Relaxed structures from a DFT study of Si(NMe2)4 adsorbed on bare Cu(111)

They can include metastable forms and reference structures, such as a clean host or a free molecule. Learned potentials proposed many of the starting structures, and made any amorphous part.

A slab (C8Cu64H24N4Si), relaxed in r2SCAN+rVV10 with the first 32 atoms held:
101
Lattice="10.07 0 0 -5.035 8.7209 0 0 0 27" pbc="T T F"
Cu 0 1.454 5
Cu 2.518 1.454 5
Cu 5.035 1.454 5
Cu 7.553 1.454 5
Cu -1.259 3.634 5
Cu 1.259 3.634 5
Cu 3.776 3.634 5
Cu 6.294 3.634 5
Cu -2.518 5.814 5
Cu 0 5.814 5
Cu 2.518 5.814 5
Cu 5.035 5.814 5
Cu -3.776 7.994 5
Cu -1.259 7.994 5
Cu 1.259 7.994 5
Cu 3.776 7.994 5
Cu 1.259 0.727 7.056
Cu 3.776 0.727 7.056
Cu 6.294 0.727 7.056
Cu 8.811 0.727 7.056
Cu 0 2.907 7.056
Cu 2.518 2.907 7.056
Cu 5.035 2.907 7.056
Cu 7.553 2.907 7.056
Cu -1.259 5.087 7.056
Cu 1.259 5.087 7.056
Cu 3.776 5.087 7.056
Cu 6.294 5.087 7.056
Cu -2.518 7.267 7.056
Cu 0 7.267 7.056
Cu 2.518 7.267 7.056
Cu 5.035 7.267 7.056
Cu 2.48 0.02 9.099
Cu 4.994 0.022 9.101
Cu 7.516 0.02 9.094
Cu 10.032 0.021 9.092
Cu 1.219 2.203 9.095
Cu 3.739 2.203 9.096
Cu 6.258 2.204 9.094
Cu 8.773 2.203 9.098
Cu -0.038 4.38 9.102
Cu 2.479 4.38 9.097
Cu 4.996 4.384 9.097
Cu 7.514 4.38 9.099
Cu -1.298 6.565 9.101
Cu 1.222 6.563 9.095
Cu 3.739 6.563 9.096
Cu 6.254 6.563 9.095
Cu -0.047 1.475 11.122
Cu 2.468 1.488 11.117
Cu 4.989 1.489 11.122
Cu 7.5 1.477 11.124
Cu -1.309 3.658 11.132
Cu 1.216 3.66 11.134
Cu 3.73 3.663 11.133
Cu 6.24 3.662 11.128
Cu -2.573 5.842 11.12
Cu -0.047 5.843 11.121
Cu 2.474 5.84 11.119
Cu 4.985 5.841 11.134
Cu -3.833 8.02 11.126
Cu -1.31 8.024 11.139
Cu 1.216 8.025 11.121
Cu 3.73 8.023 11.128
H -1.534 8.092 13.148
H -1.15 3.482 13.252
H 1.317 3.715 13.547
H 1.519 6.449 13.61
H -3.411 6.556 14.034
H 1.894 8.116 14.07
C -1.338 8.286 14.239
C -1.307 3.867 14.285
H -2.227 4.452 14.271
H -0.295 8.585 14.33
C 1.905 7.07 14.424
H 3.054 0.417 14.496
C 1.06 3.914 14.608
H 2.959 6.797 14.583
N -0.176 4.652 14.705
H -1.46 2.974 14.913
C -3.05 6.819 15.044
N -1.637 7.138 15.04
H 0.988 2.932 15.1
H 1.885 4.469 15.054
H -3.64 7.682 15.379
Si -0.401 6.087 15.639
N 1.118 6.883 15.623
H -3.253 5.982 15.714
H 6.466 0.081 16.475
C 1.544 7.733 16.715
H 2.602 7.561 16.95
H -0.024 3.783 17.151
N -0.943 5.664 17.21
H -1.932 7.47 17.581
H 0.961 7.521 17.612
C -0.496 4.454 17.868
C -1.637 6.563 18.108
H -1.342 3.922 18.323
H -2.541 6.091 18.515
H 0.229 4.663 18.668
H -1.009 6.852 18.964

A slab (C8Cu64H24N4Si), relaxed in r2SCAN+rVV10 with the first 32 atoms held:
101
Lattice="10.07 0 0 -5.035 8.7209 0 0 0 27" pbc="T T F"
Cu 0 1.454 5
Cu 2.518 1.454 5
Cu 5.035 1.454 5
Cu 7.553 1.454 5
Cu -1.259 3.634 5
Cu 1.259 3.634 5
Cu 3.776 3.634 5
Cu 6.294 3.634 5
Cu -2.518 5.814 5
Cu 0 5.814 5
Cu 2.518 5.814 5
Cu 5.035 5.814 5
Cu -3.776 7.994 5
Cu -1.259 7.994 5
Cu 1.259 7.994 5
Cu 3.776 7.994 5
Cu 1.259 0.727 7.056
Cu 3.776 0.727 7.056
Cu 6.294 0.727 7.056
Cu 8.811 0.727 7.056
Cu 0 2.907 7.056
Cu 2.518 2.907 7.056
Cu 5.035 2.907 7.056
Cu 7.553 2.907 7.056
Cu -1.259 5.087 7.056
Cu 1.259 5.087 7.056
Cu 3.776 5.087 7.056
Cu 6.294 5.087 7.056
Cu -2.518 7.267 7.056
Cu 0 7.267 7.056
Cu 2.518 7.267 7.056
Cu 5.035 7.267 7.056
Cu 2.479 0.024 9.095
Cu 4.998 0.022 9.093
Cu 7.517 0.023 9.092
Cu 10.03 0.024 9.095
Cu 1.219 2.202 9.096
Cu 3.739 2.202 9.096
Cu 6.257 2.203 9.1
Cu 8.774 2.201 9.096
Cu -0.036 4.385 9.099
Cu 2.478 4.383 9.096
Cu 4.997 4.383 9.101
Cu 7.514 4.381 9.101
Cu -1.293 6.563 9.1
Cu 1.219 6.563 9.099
Cu 3.74 6.565 9.095
Cu 6.254 6.562 9.098
Cu -0.047 1.482 11.134
Cu 2.468 1.486 11.129
Cu 4.984 1.479 11.126
Cu 7.508 1.478 11.128
Cu -1.304 3.656 11.122
Cu 1.212 3.657 11.13
Cu 3.722 3.659 11.125
Cu 6.244 3.659 11.133
Cu -2.567 5.844 11.12
Cu -0.046 5.841 11.141
Cu 2.474 5.843 11.117
Cu 4.982 5.847 11.134
Cu -3.828 8.026 11.118
Cu -1.306 8.031 11.118
Cu 1.215 8.031 11.119
Cu 3.727 8.026 11.131
H 0.107 5.754 13.169
H 6.077 3.731 13.259
H 4.949 5.95 13.524
H -2.941 7.569 13.587
H 3.321 0.047 14.018
H -0.195 3.415 14.159
C 0.143 6.09 14.241
H 7.461 3.353 14.296
C 6.474 3.814 14.296
H -0.174 7.132 14.264
C -2.608 8.235 14.388
H 1.645 0.273 14.54
H 1.204 6.032 14.522
C 5.242 5.843 14.59
N 6.525 5.193 14.705
H 5.796 3.212 14.922
H 5.264 6.838 15.033
N -0.672 5.264 15.079
H 4.444 5.258 15.073
C -0.186 3.901 15.15
H 0.852 3.878 15.509
Si -2.221 5.777 15.648
N -2.345 7.488 15.598
H -0.799 3.31 15.832
H 4.176 0.044 16.414
C -1.831 8.315 16.669
H 2.511 0.417 16.888
H 5.67 4.905 17.143
N -2.319 5.129 17.233
H -0.271 5.268 17.637
H -1.706 7.727 17.578
C 6.477 4.883 17.876
C -1.205 5.044 18.152
H 6.469 3.898 18.36
H -1.127 4.036 18.584
H 6.255 5.631 18.651
H -1.311 5.748 18.991

A slab (C8Cu64H24N4Si), relaxed in r2SCAN+rVV10 with the first 32 atoms held:
101
Lattice="10.07 0 0 -5.035 8.7209 0 0 0 27" pbc="T T F"
Cu 0 1.454 5
Cu 2.518 1.454 5
Cu 5.035 1.454 5
Cu 7.553 1.454 5
Cu -1.259 3.634 5
Cu 1.259 3.634 5
Cu 3.776 3.634 5
Cu 6.294 3.634 5
Cu -2.518 5.814 5
Cu 0 5.814 5
Cu 2.518 5.814 5
Cu 5.035 5.814 5
Cu -3.776 7.994 5
Cu -1.259 7.994 5
Cu 1.259 7.994 5
Cu 3.776 7.994 5
Cu 1.259 0.727 7.056
Cu 3.776 0.727 7.056
Cu 6.294 0.727 7.056
Cu 8.811 0.727 7.056
Cu 0 2.907 7.056
Cu 2.518 2.907 7.056
Cu 5.035 2.907 7.056
Cu 7.553 2.907 7.056
Cu -1.259 5.087 7.056
Cu 1.259 5.087 7.056
Cu 3.776 5.087 7.056
Cu 6.294 5.087 7.056
Cu -2.518 7.267 7.056
Cu 0 7.267 7.056
Cu 2.518 7.267 7.056
Cu 5.035 7.267 7.056
Cu 2.478 0.02 9.092
Cu 5 0.02 9.102
Cu 7.513 0.018 9.101
Cu 10.032 0.019 9.092
Cu 1.221 2.201 9.097
Cu 3.737 2.202 9.094
Cu 6.255 2.202 9.097
Cu 8.775 2.202 9.096
Cu -0.039 4.378 9.102
Cu 2.479 4.379 9.098
Cu 4.997 4.382 9.096
Cu 7.513 4.38 9.098
Cu -1.297 6.562 9.095
Cu 1.222 6.564 9.102
Cu 3.739 6.562 9.096
Cu 6.254 6.562 9.095
Cu -0.051 1.472 11.122
Cu 2.473 1.475 11.123
Cu 4.983 1.487 11.125
Cu 7.503 1.484 11.119
Cu -1.315 3.657 11.133
Cu 1.212 3.655 11.132
Cu 3.732 3.66 11.128
Cu 6.24 3.661 11.133
Cu -2.572 5.84 11.119
Cu -0.052 5.84 11.12
Cu 2.476 5.837 11.123
Cu 4.988 5.839 11.134
Cu -3.828 8.021 11.127
Cu -1.315 8.023 11.119
Cu 1.211 8.02 11.143
Cu 3.735 8.019 11.127
H 1.403 8.001 13.147
H 0.966 3.379 13.24
H -1.511 3.654 13.512
H -1.687 6.393 13.601
H 3.246 6.421 14.014
H -2.042 8.059 14.077
C 1.203 8.186 14.24
C 1.112 3.753 14.279
H 2.044 4.317 14.288
H 0.162 8.495 14.328
C -2.062 7.01 14.423
H 6.888 0.307 14.51
C -1.257 3.845 14.576
H -3.118 6.747 14.583
N -0.009 4.56 14.684
H 1.233 2.852 14.902
H -2.076 4.411 15.018
C 2.893 6.685 15.027
N 1.485 7.026 15.03
H -1.205 2.858 15.062
H 3.498 7.538 15.364
Si 0.236 5.988 15.623
N -1.273 6.804 15.617
H 3.085 5.843 15.692
H -1.556 8.72 16.488
C -1.684 7.651 16.718
H -2.743 7.491 16.954
H -0.179 3.68 17.115
N 0.773 5.544 17.19
H 1.79 7.332 17.573
H -1.101 7.422 17.611
C 0.306 4.337 17.838
C 1.482 6.425 18.093
H 1.144 3.787 18.288
H 2.38 5.936 18.495
H -0.414 4.551 18.64
H 0.86 6.716 18.953

A slab (C8Cu64H24N4Si), relaxed in r2SCAN+rVV10 with the first 32 atoms held:
101
Lattice="10.07 0 0 -5.035 8.7209 0 0 0 27" pbc="T T F"
Cu 0 1.454 5
Cu 2.518 1.454 5
Cu 5.035 1.454 5
Cu 7.553 1.454 5
Cu -1.259 3.634 5
Cu 1.259 3.634 5
Cu 3.776 3.634 5
Cu 6.294 3.634 5
Cu -2.518 5.814 5
Cu 0 5.814 5
Cu 2.518 5.814 5
Cu 5.035 5.814 5
Cu -3.776 7.994 5
Cu -1.259 7.994 5
Cu 1.259 7.994 5
Cu 3.776 7.994 5
Cu 1.259 0.727 7.056
Cu 3.776 0.727 7.056
Cu 6.294 0.727 7.056
Cu 8.811 0.727 7.056
Cu 0 2.907 7.056
Cu 2.518 2.907 7.056
Cu 5.035 2.907 7.056
Cu 7.553 2.907 7.056
Cu -1.259 5.087 7.056
Cu 1.259 5.087 7.056
Cu 3.776 5.087 7.056
Cu 6.294 5.087 7.056
Cu -2.518 7.267 7.056
Cu 0 7.267 7.056
Cu 2.518 7.267 7.056
Cu 5.035 7.267 7.056
Cu 2.479 0.019 9.096
Cu 4.996 0.021 9.098
Cu 7.516 0.021 9.095
Cu 10.031 0.02 9.095
Cu 1.22 2.204 9.099
Cu 3.739 2.202 9.095
Cu 6.257 2.202 9.095
Cu 8.773 2.201 9.096
Cu -0.035 4.38 9.099
Cu 2.478 4.383 9.101
Cu 4.997 4.384 9.094
Cu 7.512 4.381 9.094
Cu -1.299 6.564 9.098
Cu 1.221 6.561 9.1
Cu 3.738 6.563 9.099
Cu 6.254 6.563 9.095
Cu -0.051 1.475 11.123
Cu 2.472 1.478 11.118
Cu 4.99 1.484 11.127
Cu 7.503 1.477 11.128
Cu -1.313 3.659 11.118
Cu 1.212 3.66 11.137
Cu 3.737 3.66 11.122
Cu 6.242 3.66 11.126
Cu -2.571 5.839 11.122
Cu -0.052 5.842 11.121
Cu 2.472 5.848 11.134
Cu 4.985 5.84 11.13
Cu -3.828 8.021 11.128
Cu -1.308 8.024 11.13
Cu 1.216 8.024 11.125
Cu 3.729 8.022 11.135
H 1.386 3.829 13.129
H -1.254 7.925 13.311
H -2.056 3.938 13.639
H -3.257 6.489 13.64
H 2.252 6.195 13.806
H 8.484 2.303 14.127
C 1.329 3.658 14.241
H 0.216 7.567 14.226
C -0.87 7.623 14.309
H 0.564 2.902 14.408
H 2.311 3.248 14.514
C 7.986 3.225 14.47
H 6.931 2.972 14.652
C -2.889 6.398 14.68
N -1.443 6.363 14.709
C 2.121 5.833 14.845
N 1.048 4.87 14.946
H -1.133 8.445 14.995
H 3.077 5.385 15.147
H 6.76 5.492 15.113
H -3.286 7.265 15.23
H 1.928 6.696 15.486
N -1.458 3.789 15.646
Si -0.513 5.22 15.607
H -0.786 1.973 16.516
C -1.394 2.859 16.753
H 7.672 2.504 17.02
N -0.171 5.87 17.157
H -1.893 7.062 17.164
H 1.591 4.782 17.456
H -0.963 3.343 17.63
C -1.118 6.719 17.849
C 0.914 5.433 18.009
H -0.616 7.602 18.267
H 1.488 6.291 18.383
H -1.608 6.195 18.683
H 0.548 4.881 18.888

The free adsorbate (C8H24N4Si), relaxed in r2SCAN+rVV10:
37
C8H24N4Si
Si -0.001 0.001 -0.002
C 1.136 0.491 2.507
N 0.504 -0.427 1.584
C 0.08 -1.653 2.222
H 0.478 0.74 3.353
H 1.401 1.418 1.999
H 2.052 0.057 2.931
H 0.925 -2.145 2.722
H -0.321 -2.347 1.483
H -0.694 -1.48 2.985
C -1.916 1.679 1.097
N -1.503 0.838 -0.005
C -2.327 1.015 -1.18
H -1.814 2.749 0.865
H -2.97 1.499 1.349
H -1.32 1.465 1.984
H -2.343 2.062 -1.517
H -1.956 0.401 -2.001
H -3.368 0.726 -0.98
C 2.682 0.686 -0.412
N 1.278 0.977 -0.608
C 1.059 2.004 -1.603
H 3.22 1.569 -0.039
H 3.174 0.381 -1.348
H 2.804 -0.118 0.313
H -0.001 2.25 -1.669
H 1.402 1.696 -2.602
H 1.601 2.922 -1.341
C -1.498 -2.169 -0.942
N -0.283 -1.385 -0.98
C 0.785 -2.052 -1.691
H -1.333 -3.162 -0.496
H -1.895 -2.333 -1.953
H -2.261 -1.657 -0.355
H 1.66 -1.405 -1.76
H 1.091 -2.988 -1.199
H 0.474 -2.307 -2.712

A slab (C8Cu64H24N4Si), relaxed in rev-vdW-DF2 with the first 32 atoms held:
101
Lattice="10.204 0 0 -5.102 8.8369 0 0 0 27.3591" pbc="T T F"
Cu 0 1.473 5.066
Cu 2.551 1.473 5.066
Cu 5.102 1.473 5.066
Cu 7.653 1.473 5.066
Cu -1.276 3.682 5.066
Cu 1.276 3.682 5.066
Cu 3.826 3.682 5.066
Cu 6.378 3.682 5.066
Cu -2.551 5.891 5.066
Cu 0 5.891 5.066
Cu 2.551 5.891 5.066
Cu 5.102 5.891 5.066
Cu -3.826 8.1 5.066
Cu -1.276 8.1 5.066
Cu 1.276 8.1 5.066
Cu 3.826 8.1 5.066
Cu 1.276 0.737 7.15
Cu 3.826 0.737 7.15
Cu 6.378 0.737 7.15
Cu 8.928 0.737 7.15
Cu 0 2.946 7.15
Cu 2.551 2.946 7.15
Cu 5.102 2.946 7.15
Cu 7.653 2.946 7.15
Cu -1.276 5.155 7.15
Cu 1.276 5.155 7.15
Cu 3.826 5.155 7.15
Cu 6.378 5.155 7.15
Cu -2.551 7.364 7.15
Cu 0 7.364 7.15
Cu 2.552 7.364 7.15
Cu 5.102 7.364 7.15
Cu 2.515 0.019 9.211
Cu 5.07 0.019 9.219
Cu 7.617 0.018 9.22
Cu 10.169 0.018 9.212
Cu 1.241 2.229 9.217
Cu 3.791 2.229 9.213
Cu 6.342 2.23 9.216
Cu 8.895 2.23 9.216
Cu -0.035 4.435 9.219
Cu 2.516 4.437 9.217
Cu 5.068 4.439 9.216
Cu 7.617 4.436 9.217
Cu -1.311 6.648 9.211
Cu 1.242 6.65 9.219
Cu 3.794 6.648 9.215
Cu 6.341 6.648 9.215
Cu -0.044 1.49 11.272
Cu 2.512 1.492 11.274
Cu 5.056 1.503 11.273
Cu 7.61 1.501 11.27
Cu -1.324 3.704 11.284
Cu 1.234 3.703 11.278
Cu 3.788 3.706 11.277
Cu 6.332 3.707 11.283
Cu -2.597 5.915 11.268
Cu -0.046 5.917 11.265
Cu 2.514 5.915 11.271
Cu 5.061 5.915 11.283
Cu -3.87 8.125 11.278
Cu -1.325 8.126 11.266
Cu 1.234 8.125 11.291
Cu 3.79 8.123 11.277
H 1.123 3.618 13.436
H 1.235 8.125 13.402
H -1.42 3.757 13.75
H -1.613 6.511 13.879
H 3.208 6.548 14.18
C 1.207 3.821 14.539
H -2.128 8.106 14.481
C 1.127 8.3 14.516
H 6.9 0.313 14.746
H 2.155 4.35 14.693
C -2.057 7.028 14.744
H 0.089 8.606 14.693
C -1.174 3.876 14.834
H -3.095 6.655 14.864
H 1.272 2.824 15.022
N 0.076 4.581 15.011
C 2.895 6.826 15.211
H -1.124 2.851 15.256
H -2.003 4.412 15.313
N 1.478 7.136 15.283
H 3.501 7.706 15.503
Si 0.281 6.045 15.924
H 3.147 5.997 15.888
N -1.268 6.804 15.942
H -1.757 8.61 16.965
C -1.778 7.509 17.103
H -2.828 7.224 17.304
H 0.044 3.709 17.446
N 0.875 5.641 17.491
H 1.798 7.5 17.823
H -1.183 7.263 17.993
C 0.511 4.403 18.158
C 1.555 6.578 18.367
H 1.404 3.908 18.583
H 2.498 6.145 18.755
H -0.2 4.572 18.991
H 0.936 6.847 19.247

A slab (C8Cu64H24N4Si), relaxed in vdW-DF2 with the first 32 atoms held:
101
Lattice="10.6168 0 0 -5.3084 9.1944 0 0 0 28.4661" pbc="T T F"
Cu 0 1.533 5.271
Cu 2.655 1.533 5.271
Cu 5.308 1.533 5.271
Cu 7.963 1.533 5.271
Cu -1.327 3.831 5.271
Cu 1.327 3.831 5.271
Cu 3.981 3.831 5.271
Cu 6.636 3.831 5.271
Cu -2.655 6.13 5.271
Cu 0 6.13 5.271
Cu 2.655 6.13 5.271
Cu 5.308 6.13 5.271
Cu -3.981 8.428 5.271
Cu -1.327 8.428 5.271
Cu 1.327 8.428 5.271
Cu 3.981 8.428 5.271
Cu 1.327 0.766 7.439
Cu 3.981 0.766 7.439
Cu 6.636 0.766 7.439
Cu 9.289 0.766 7.439
Cu 0 3.065 7.439
Cu 2.655 3.065 7.439
Cu 5.308 3.065 7.439
Cu 7.963 3.065 7.439
Cu -1.327 5.363 7.439
Cu 1.327 5.363 7.439
Cu 3.981 5.363 7.439
Cu 6.636 5.363 7.439
Cu -2.655 7.662 7.439
Cu 0 7.662 7.439
Cu 2.655 7.662 7.439
Cu 5.308 7.662 7.439
Cu 2.628 0.014 9.584
Cu 5.287 0.015 9.589
Cu 7.939 0.013 9.591
Cu 10.593 0.013 9.586
Cu 1.303 2.312 9.588
Cu 3.956 2.313 9.586
Cu 6.612 2.314 9.588
Cu 9.268 2.313 9.587
Cu -0.024 4.609 9.588
Cu 2.632 4.61 9.586
Cu 5.286 4.612 9.589
Cu 7.938 4.609 9.588
Cu -1.352 6.91 9.584
Cu 1.305 6.912 9.589
Cu 3.96 6.91 9.587
Cu 6.61 6.91 9.588
Cu -0.024 1.543 11.742
Cu 2.632 1.544 11.743
Cu 5.282 1.554 11.737
Cu 7.941 1.552 11.737
Cu -1.354 3.844 11.745
Cu 1.304 3.841 11.735
Cu 3.961 3.846 11.743
Cu -2.681 6.142 11.733
Cu -0.026 6.145 11.73
Cu 2.636 6.143 11.733
Cu -4.006 8.443 11.746
Cu -1.356 8.446 11.727
Cu 1.306 8.442 11.744
Cu 3.964 8.441 11.743
Cu 6.611 3.847 11.75
Cu 5.286 6.144 11.752
H 1.418 8.501 14.116
H 1.231 3.88 14.244
H -1.254 3.875 14.622
H -1.625 6.727 14.551
H -2.112 8.368 15.004
H 2.249 4.945 15.216
H 3.391 7.104 15.151
C 1.185 8.713 15.181
H 0.127 8.968 15.242
C 1.384 4.285 15.258
C -2.066 7.322 15.351
H 7.081 0.406 15.455
H -3.102 6.983 15.498
C -1.008 4.141 15.662
N 0.186 5 15.71
H 1.628 3.428 15.909
H -1.867 4.648 16.1
C 2.96 7.35 16.135
N 1.51 7.586 16.051
H -0.849 3.196 16.207
H 3.476 8.25 16.499
N -1.284 7.185 16.588
Si 0.302 6.47 16.651
H 3.175 6.531 16.821
H -1.756 9.088 17.449
C -1.816 8.012 17.679
H -2.873 7.774 17.86
H 0.1 4.119 18.235
N 0.822 6.107 18.271
H -1.267 7.829 18.602
H 1.625 8.021 18.665
C 0.456 4.857 18.953
C 1.39 7.099 19.195
H 1.325 4.433 19.473
H -0.333 5.013 19.704
H 2.313 6.72 19.655
H 0.693 7.341 20.013

The free adsorbate (C8H24N4Si), relaxed in rev-vdW-DF2:
37
C8H24N4Si
Si 0 0.001 0.001
C -1.308 1.312 2.109
N -1.078 0.098 1.349
C -2.042 -0.944 1.645
H -2.325 1.722 1.938
H -0.578 2.082 1.828
H -1.214 1.125 3.197
H -2.055 -1.171 2.729
H -1.786 -1.869 1.112
H -3.074 -0.656 1.358
C -1.701 1.692 -1.419
N -0.706 0.637 -1.443
C -0.182 0.386 -2.773
H -1.28 2.674 -1.718
H -2.53 1.465 -2.117
H -2.128 1.796 -0.414
H 0.268 1.296 -3.221
H 0.589 -0.394 -2.738
H -0.983 0.05 -3.46
C 1.972 0.814 1.825
N 1.389 0.901 0.499
C 2.244 1.591 -0.447
H 2.134 1.821 2.257
H 2.957 0.304 1.814
H 1.307 0.255 2.498
H 1.736 1.707 -1.413
H 3.198 1.052 -0.623
H 2.503 2.602 -0.078
C -0.481 -2.509 -1.158
N 0.395 -1.634 -0.402
C 1.499 -2.34 0.219
H -0.901 -3.322 -0.528
H 0.063 -2.995 -1.991
H -1.318 -1.939 -1.581
H 2.179 -1.634 0.712
H 1.156 -3.074 0.976
H 2.082 -2.899 -0.538

The free adsorbate (C8H24N4Si), relaxed in vdW-DF2:
37
C8H24N4Si
Si 0 0 0
C -1.341 1.314 2.126
N -1.085 0.086 1.361
C -2.07 -0.963 1.656
H -2.353 1.707 1.943
H -0.623 2.088 1.856
H -1.256 1.126 3.206
H -2.103 -1.166 2.734
H -1.807 -1.891 1.149
H -3.086 -0.677 1.344
C -1.714 1.724 -1.427
N -0.721 0.643 -1.45
C -0.19 0.408 -2.801
H -1.274 2.697 -1.701
H -2.523 1.519 -2.141
H -2.158 1.818 -0.438
H 0.255 1.32 -3.229
H 0.576 -0.366 -2.78
H -0.989 0.086 -3.484
C 2.007 0.822 1.829
N 1.398 0.915 0.495
C 2.269 1.608 -0.463
H 2.174 1.822 2.253
H 2.984 0.315 1.797
H 1.358 0.267 2.506
H 1.762 1.744 -1.417
H 3.204 1.055 -0.647
H 2.545 2.601 -0.084
C -0.479 -2.548 -1.153
N 0.408 -1.645 -0.405
C 1.517 -2.366 0.234
H -0.887 -3.345 -0.511
H 0.064 -3.038 -1.973
H -1.315 -1.994 -1.578
H 2.209 -1.668 0.704
H 1.166 -3.071 1.002
H 2.078 -2.946 -0.511
